Relaxed structures: Pnnm CaCl2(110) on P-4m2 InGaSb2(112) [zincblende (110)]

3 cells of CaCl2(110) on 2 of InGaSb2(112), with [1-10] along [11-1]; the film is strained by +1.2% and +0.0% in the plane and −0.4% along its normal. The learned potential PET-MAD placed the film on the substrate, for up to three pairs of terminations. DFT then relaxed up to 6 Å on each side of the interface, with the rest of the substrate held and the rest of the film rigid, and the same atoms of each slab alone.

The interface (30 Ca, 60 Cl, 20 Ga, 20 In and 40 Sb atoms), relaxed in r2SCAN+rVV10:
170
Lattice="0 8.9621 0 -12.5714 0 0 0 0 57.6" pbc="T T F"
Sb -11.076 8.559 6.939
Sb -4.79 8.559 6.939
Sb -11.293 4.318 7.09
Sb -5.007 4.318 7.09
In -9.893 1.993 7.782
In -3.607 1.993 7.782
Ga -9.869 6.405 7.846
Ga -3.583 6.405 7.846
In -12.491 8.692 9.415
In -6.205 8.692 9.415
Ga -12.532 4.2 9.463
Ga -6.246 4.2 9.463
Sb -7.804 6.367 9.469
Sb -1.518 6.367 9.469
Sb -7.814 2.045 9.625
Sb -1.528 2.045 9.625
Sb -11 4.149 11.677
Sb -4.714 4.149 11.677
Ga -9.428 1.987 11.754
Ga -3.143 1.987 11.754
In -9.428 6.468 11.754
In -3.143 6.468 11.754
Sb -11 8.787 11.832
Sb -4.714 8.787 11.832
Sb -7.857 1.944 13.917
Sb -1.571 1.944 13.917
In -6.286 4.263 13.995
In 0 4.263 13.995
Ga -6.286 8.745 13.995
Ga 0 8.745 13.995
Sb -7.857 6.583 14.072
Sb -1.571 6.583 14.072
In -9.428 2.059 16.235
In -3.143 2.059 16.235
Ga -9.428 6.54 16.235
Ga -3.143 6.54 16.235
Sb -11 8.702 16.157
Sb -4.714 8.702 16.157
Sb -11 4.378 16.312
Sb -4.714 4.378 16.312
Sb -7.857 6.498 18.398
Sb -1.571 6.498 18.398
Ga -6.286 4.336 18.475
Ga 0 4.336 18.475
In -6.286 8.817 18.475
In 0 8.817 18.475
Sb -7.857 2.174 18.552
Sb -1.571 2.174 18.552
Sb -11 4.294 20.638
Sb -4.714 4.294 20.638
Ga -9.428 2.132 20.715
Ga -3.143 2.132 20.715
In -9.428 6.613 20.715
In -3.143 6.613 20.715
Sb -11 8.932 20.793
Sb -4.714 8.932 20.793
Sb -7.947 2.033 22.945
Sb -1.607 2.034 22.924
In -6.374 4.336 22.88
In -0.016 4.336 22.937
Ga -6.294 8.901 22.935
Sb -7.846 6.72 23.028
Sb -1.526 6.707 23.006
Ga -12.535 8.886 22.968
Sb -4.677 4.466 25.105
Ga -3.169 6.646 25.096
Sb -4.731 8.795 25.102
Sb -10.932 4.471 25.218
Ga -9.376 6.651 25.222
Sb -10.986 8.785 25.172
In -3.123 2.142 25.314
In -9.368 2.123 25.421
Ga -6.646 4.446 26.801
Ga -0.427 4.475 26.822
In -0.499 8.816 27.049
In -6.577 8.72 27.211
Sb -1.997 6.481 27.446
Sb -8.17 6.418 27.577
Sb -1.657 2.339 27.747
Sb -7.772 2.288 27.778
Cl -4.778 8.26 29.342
Cl -12.543 8.329 29.677
Cl -8.777 8.753 30.069
Cl -10.769 4.706 30.669
Cl -6.603 4.753 30.75
Cl -2.41 4.83 30.889
Ca -2.419 7.608 30.878
Ca -8.7 2.687 31.093
Ca -0.339 3.046 31.219
Ca -6.611 7.576 31.244
Ca -4.486 3.115 31.286
Ca -10.739 7.527 31.454
Cl -2.451 1.326 31.585
Cl -6.407 1.346 31.833
Cl -10.953 1.371 31.961
Cl -4.41 7.273 32.82
Cl -0.455 7.214 32.887
Cl -8.608 6.953 33.009
Cl -8.678 3.361 33.819
Cl -0.344 3.548 33.878
Cl -4.482 3.571 33.903
Cl -10.785 0.414 35.335
Cl -6.595 0.414 35.335
Cl -2.405 0.414 35.335
Ca -10.786 3.139 35.601
Ca -6.595 3.139 35.601
Ca -2.405 3.139 35.601
Ca -8.69 7.62 35.601
Ca -4.5 7.62 35.601
Ca -0.309 7.62 35.601
Cl -10.786 5.863 35.868
Cl -6.595 5.863 35.868
Cl -2.405 5.863 35.868
Cl -8.69 2.939 37.361
Cl -4.5 2.939 37.361
Cl -0.309 2.939 37.361
Cl -8.69 8.008 38.305
Cl -4.5 8.008 38.305
Cl -0.309 8.008 38.305
Cl -10.785 5.084 39.797
Cl -6.595 5.084 39.797
Cl -2.405 5.084 39.797
Ca -8.69 3.328 40.064
Ca -4.5 3.328 40.064
Ca -0.309 3.328 40.064
Ca -10.786 7.809 40.064
Ca -6.595 7.809 40.064
Ca -2.405 7.809 40.064
Cl -10.786 1.571 40.33
Cl -6.595 1.571 40.33
Cl -2.405 1.571 40.33
Cl -8.69 7.61 41.823
Cl -4.5 7.61 41.823
Cl -0.309 7.61 41.823
Cl -8.69 3.716 42.767
Cl -4.5 3.716 42.767
Cl -0.309 3.716 42.767
Cl -10.785 0.792 44.26
Cl -6.595 0.792 44.26
Cl -2.405 0.792 44.26
Ca -10.786 3.517 44.526
Ca -6.595 3.517 44.526
Ca -2.405 3.517 44.526
Ca -8.69 7.998 44.526
Ca -4.5 7.998 44.526
Ca -0.309 7.998 44.526
Cl -10.786 6.242 44.793
Cl -6.595 6.242 44.793
Cl -2.405 6.242 44.793
Cl -8.69 3.162 46.263
Cl -4.5 3.162 46.263
Cl -0.309 3.162 46.263
Cl -8.693 8.434 47.225
Cl -4.503 8.434 47.225
Cl -0.312 8.434 47.225
Cl -10.788 5.29 48.593
Cl -6.597 5.29 48.593
Cl -2.407 5.29 48.593
Ca -8.697 3.571 48.887
Ca -4.506 3.571 48.887
Ca -0.316 3.571 48.887
Ca -10.788 8.07 49.064
Ca -6.597 8.07 49.064
Ca -2.407 8.07 49.064
Cl -10.789 1.921 49.528
Cl -6.599 1.921 49.528
Cl -2.408 1.921 49.528
Cl -8.693 7.676 50.672
Cl -4.502 7.676 50.672
Cl -0.312 7.676 50.672

The strained slab of Pnnm CaCl2(110) alone (30 Ca and 60 Cl atoms), relaxed in r2SCAN+rVV10:
90
Lattice="0 8.9621 0 -12.5714 0 0 0 0 34.56" pbc="T T F"
Cl -8.692 7.902 6.672
Cl -4.503 7.916 6.674
Cl -0.313 7.913 6.674
Cl -10.79 4.725 7.867
Cl -6.594 4.724 7.867
Cl -2.407 4.722 7.867
Ca -10.788 7.543 8.262
Ca -6.598 7.542 8.263
Ca -2.407 7.541 8.263
Ca -8.693 3.069 8.465
Ca -4.502 3.061 8.465
Ca -0.311 3.061 8.464
Cl -10.785 1.355 8.709
Cl -6.6 1.355 8.71
Cl -2.407 1.353 8.716
Cl -8.693 7.217 10.121
Cl -4.503 7.217 10.122
Cl -0.311 7.218 10.121
Cl -8.691 3.457 11.086
Cl -4.5 3.455 11.085
Cl -0.309 3.455 11.085
Cl -10.786 0.403 12.551
Cl -6.595 0.403 12.551
Cl -2.405 0.403 12.551
Ca -10.786 3.127 12.818
Ca -6.595 3.127 12.818
Ca -2.405 3.127 12.818
Ca -8.69 7.608 12.818
Ca -4.5 7.608 12.818
Ca -0.309 7.608 12.818
Cl -10.786 5.852 13.084
Cl -6.595 5.852 13.084
Cl -2.405 5.852 13.084
Cl -8.69 2.928 14.577
Cl -4.5 2.928 14.577
Cl -0.309 2.928 14.577
Cl -8.69 7.996 15.521
Cl -4.5 7.996 15.521
Cl -0.309 7.996 15.521
Cl -10.786 5.073 17.014
Cl -6.595 5.073 17.014
Cl -2.405 5.073 17.014
Ca -8.69 3.317 17.28
Ca -4.5 3.317 17.28
Ca -0.309 3.317 17.28
Ca -10.786 7.798 17.28
Ca -6.595 7.798 17.28
Ca -2.405 7.798 17.28
Cl -10.786 1.56 17.547
Cl -6.595 1.56 17.547
Cl -2.405 1.56 17.547
Cl -8.69 7.598 19.04
Cl -4.5 7.598 19.04
Cl -0.309 7.598 19.04
Cl -8.69 3.705 19.983
Cl -4.5 3.705 19.983
Cl -0.309 3.705 19.983
Cl -10.786 0.781 21.476
Cl -6.595 0.781 21.476
Cl -2.405 0.781 21.476
Ca -10.786 3.506 21.743
Ca -6.595 3.506 21.743
Ca -2.405 3.506 21.743
Ca -8.69 7.987 21.743
Ca -4.5 7.987 21.743
Ca -0.309 7.987 21.743
Cl -10.786 6.23 22.009
Cl -6.595 6.23 22.009
Cl -2.405 6.23 22.009
Cl -8.69 3.151 23.48
Cl -4.5 3.151 23.48
Cl -0.309 3.151 23.48
Cl -8.693 8.423 24.441
Cl -4.503 8.423 24.441
Cl -0.312 8.423 24.441
Cl -10.788 5.279 25.81
Cl -6.597 5.279 25.81
Cl -2.407 5.279 25.81
Ca -8.697 3.559 26.103
Ca -4.507 3.559 26.103
Ca -0.316 3.559 26.103
Ca -10.788 8.059 26.28
Ca -6.597 8.059 26.28
Ca -2.407 8.059 26.28
Cl -10.789 1.91 26.745
Cl -6.599 1.91 26.745
Cl -2.408 1.91 26.745
Cl -8.693 7.665 27.889
Cl -4.503 7.665 27.889
Cl -0.312 7.665 27.889
